Relaxed crystal structures

Ba4MgTiNb2O12 (R-3m), relaxed in r2SCAN:
{"group": "R-3m", "cell": {"a": 5.749, "c": 28.206}, "sites": [["Ba", "6c", 0, 0, 0.1252], ["Ba", "6c", 0, 0, 0.3752], ["Mg", "3a", 0, 0, 0], ["Ti", "3b", 0, 0, 0.5], ["Nb", "6c", 0, 0, 0.2519], ["O", "18h", 0.8283, 0.1717, 0.0441], ["O", "18h", 0.8355, 0.1645, 0.5404]]}

Ba4MgSnNb2O12 (R-3m), relaxed in r2SCAN:
{"group": "R-3m", "cell": {"a": 5.799, "c": 28.458}, "sites": [["Ba", "6c", 0, 0, 0.1241], ["Ba", "6c", 0, 0, 0.3744], ["Mg", "3a", 0, 0, 0], ["Sn", "3b", 0, 0, 0.5], ["Nb", "6c", 0, 0, 0.2529], ["O", "18h", 0.8277, 0.1723, 0.0435], ["O", "18h", 0.8312, 0.1688, 0.5418]]}

Ba4CaSnNb2O12 (R-3m), relaxed in r2SCAN:
{"group": "R-3m", "cell": {"a": 5.893, "c": 29.055}, "sites": [["Ba", "6c", 0, 0, 0.1252], ["Ba", "6c", 0, 0, 0.3761], ["Ca", "3a", 0, 0, 0], ["Sn", "3b", 0, 0, 0.5], ["Nb", "6c", 0, 0, 0.25], ["O", "18h", 0.8227, 0.1773, 0.0469], ["O", "18h", 0.8321, 0.1679, 0.5407]]}

Ba4CaTiNb2O12 (R-3m), relaxed in r2SCAN:
{"group": "R-3m", "cell": {"a": 5.837, "c": 28.9}, "sites": [["Ba", "6c", 0, 0, 0.1262], ["Ba", "6c", 0, 0, 0.378], ["Ca", "3a", 0, 0, 0], ["Ti", "3b", 0, 0, 0.5], ["Nb", "6c", 0, 0, 0.2489], ["O", "18h", 0.8237, 0.1763, 0.048], ["O", "18h", 0.8366, 0.1634, 0.5392]]}

Ba4CaTiNb2O12 (Cm), relaxed in r2SCAN:
{"group": "Cm", "cell": {"a": 10.136, "b": 5.838, "c": 10.219, "beta": 109.43}, "sites": [["Ba", "2a", 0.1272, 0, 0.3786], ["Ba", "2a", 0.8742, 0, 0.6214], ["Ba", "2a", 0.3778, 0, 0.1339], ["Ba", "2a", 0.6213, 0, 0.8666], ["Ca", "2a", -0.0001, 0, 0.0002], ["Ti", "2a", 0.5041, 0, 0.5002], ["Nb", "2a", 0.2494, 0, 0.7476], ["Nb", "2a", 0.7526, 0, 0.2528], ["O", "2a", 0.8675, 0, 0.1408], ["O", "2a", 0.1229, 0, 0.8531], ["O", "4b", 0.1318, 0.2659, 0.1452], ["O", "4b", 0.8592, 0.2632, 0.8581], ["O", "2a", 0.3659, 0, 0.619], ["O", "2a", 0.6159, 0, 0.383], ["O", "4b", 0.6145, 0.242, 0.6176], ["O", "4b", 0.3728, 0.2484, 0.3817]]}

Ba4SrTiNb2O12 (R-3m), relaxed in r2SCAN:
{"group": "R-3m", "cell": {"a": 5.862, "c": 30.079}, "sites": [["Ba", "6c", 0, 0, 0.1281], ["Ba", "6c", 0, 0, 0.3864], ["Sr", "3a", 0, 0, 0], ["Ti", "3b", 0, 0, 0.5], ["Nb", "6c", 0, 0, 0.2468], ["O", "18h", 0.8241, 0.1759, 0.053], ["O", "18h", 0.8376, 0.1624, 0.5379]]}

Ba8SrCaTi2Nb4O24 (R-3m), relaxed in r2SCAN:
{"group": "R-3m", "cell": {"a": 5.848, "c": 59.01}, "sites": [["Ba", "6c", 0, 0, 0.0619], ["Ba", "6c", 0, 0, 0.194], ["Ba", "6c", 0, 0, 0.3116], ["Ba", "6c", 0, 0, 0.4347], ["Ca", "3a", 0, 0, 0], ["Sr", "3b", 0, 0, 0.5], ["Ti", "6c", 0, 0, 0.252], ["Nb", "6c", 0, 0, 0.1224], ["Nb", "6c", 0, 0, 0.3746], ["O", "18h", 0.1764, 0.8236, 0.0234], ["O", "18h", 0.5032, 0.4968, 0.0623], ["O", "18h", 0.1756, 0.8244, 0.5272], ["O", "18h", 0.5043, 0.4957, 0.5658]]}

Ba2MgWO6 (Fm-3m), relaxed in r2SCANh:
{"group": "Fm-3m", "cell": {"a": 8.098}, "sites": [["Ba", "8c", 0.25, 0.25, 0.25], ["Mg", "4b", 0.5, 0.5, 0.5], ["W", "4a", 0, 0, 0], ["O", "24e", 0.2376, 0, 0]]}

Ba2YNbO6 (Fm-3m), relaxed in r2SCANh:
{"group": "Fm-3m", "cell": {"a": 8.442}, "sites": [["Ba", "8c", 0.25, 0.25, 0.25], ["Y", "4b", 0.5, 0.5, 0.5], ["Nb", "4a", 0, 0, 0], ["O", "24e", 0.2356, 0, 0]]}

Ba2LaNbO6 (C2/m), relaxed in r2SCANh:
{"group": "I2/m", "cell": {"a": 6.157, "b": 6.082, "c": 8.596, "beta": 90.73}, "sites": [["Ba", "4i", 0.5069, 0, 0.2478], ["La", "2a", 0, 0, 0], ["Nb", "2c", 0, 0, 0.5], ["O", "4i", 0.0718, 0, 0.2739], ["O", "8j", 0.2752, 0.269, -0.0397]]}

Ba2YNbO6 (I4/m), relaxed in r2SCAN:
{"group": "I4/m", "cell": {"a": 5.964, "c": 8.486}, "sites": [["Ba", "4d", 0, 0.5, 0.25], ["Y", "2a", 0, 0, 0], ["Nb", "2b", 0, 0, 0.5], ["O", "4e", 0, 0, 0.2643], ["O", "8h", 0.2918, 0.2374, 0]]}

Ba4CaTiNb2O12 (Fd-3m), relaxed in r2SCAN:
{"group": "Fd-3m", "origin": 2, "cell": {"a": 16.561}, "sites": [["Ba", "8a", 0.125, 0.125, 0.125], ["Ba", "8b", 0.375, 0.375, 0.375], ["Ba", "48f", 0.3776, 0.125, 0.125], ["Ca", "16c", 0, 0, 0], ["Ti", "16d", 0.5, 0.5, 0.5], ["Nb", "32e", 0.2511, 0.2511, 0.2511], ["O", "96g", 0.2531, 0.2531, 0.1359], ["O", "96g", 0.2517, 0.2517, 0.3789]]}

Ba4CaTiNb2O12 (P63mc), relaxed in r2SCAN:
{"group": "P6_3mc", "cell": {"a": 5.902, "c": 19.584}, "sites": [["Ba", "2b", "1/3", "2/3", 0], ["Ba", "2b", "1/3", "2/3", 0.6059], ["Ba", "2a", 0, 0, 0.255], ["Ba", "2b", "1/3", "2/3", 0.3898], ["Ca", "2b", "1/3", "2/3", 0.1931], ["Ti", "2a", 0, 0, 0.4287], ["Nb", "2a", 0, 0, 0.072], ["Nb", "2b", "1/3", "2/3", 0.8131], ["O", "6c", 0.8508, 0.1492, -0.0006], ["O", "6c", 0.1596, 0.8404, 0.122], ["O", "6c", 0.5085, 0.4915, 0.2645], ["O", "6c", 0.8363, 0.1637, 0.3803]]}

Ba4CaTiNb2O12 (R3m), relaxed in r2SCAN:
{"group": "R3m", "cell": {"a": 5.855, "c": 28.963}, "sites": [["Ba", "3a", 0, 0, 0], ["Ba", "3a", 0, 0, 0.2481], ["Ba", "3a", 0, 0, 0.4976], ["Ba", "3a", 0, 0, 0.7476], ["Ca", "3a", 0, 0, 0.625], ["Ti", "3a", 0, 0, 0.3705], ["Nb", "3a", 0, 0, 0.1216], ["Nb", "3a", 0, 0, 0.874], ["O", "9b", 0.1557, 0.8443, 0.3389], ["O", "9b", 0.1622, 0.8378, 0.0856], ["O", "9b", 0.1685, 0.8315, 0.831], ["O", "9b", 0.1764, 0.8236, 0.5768]]}
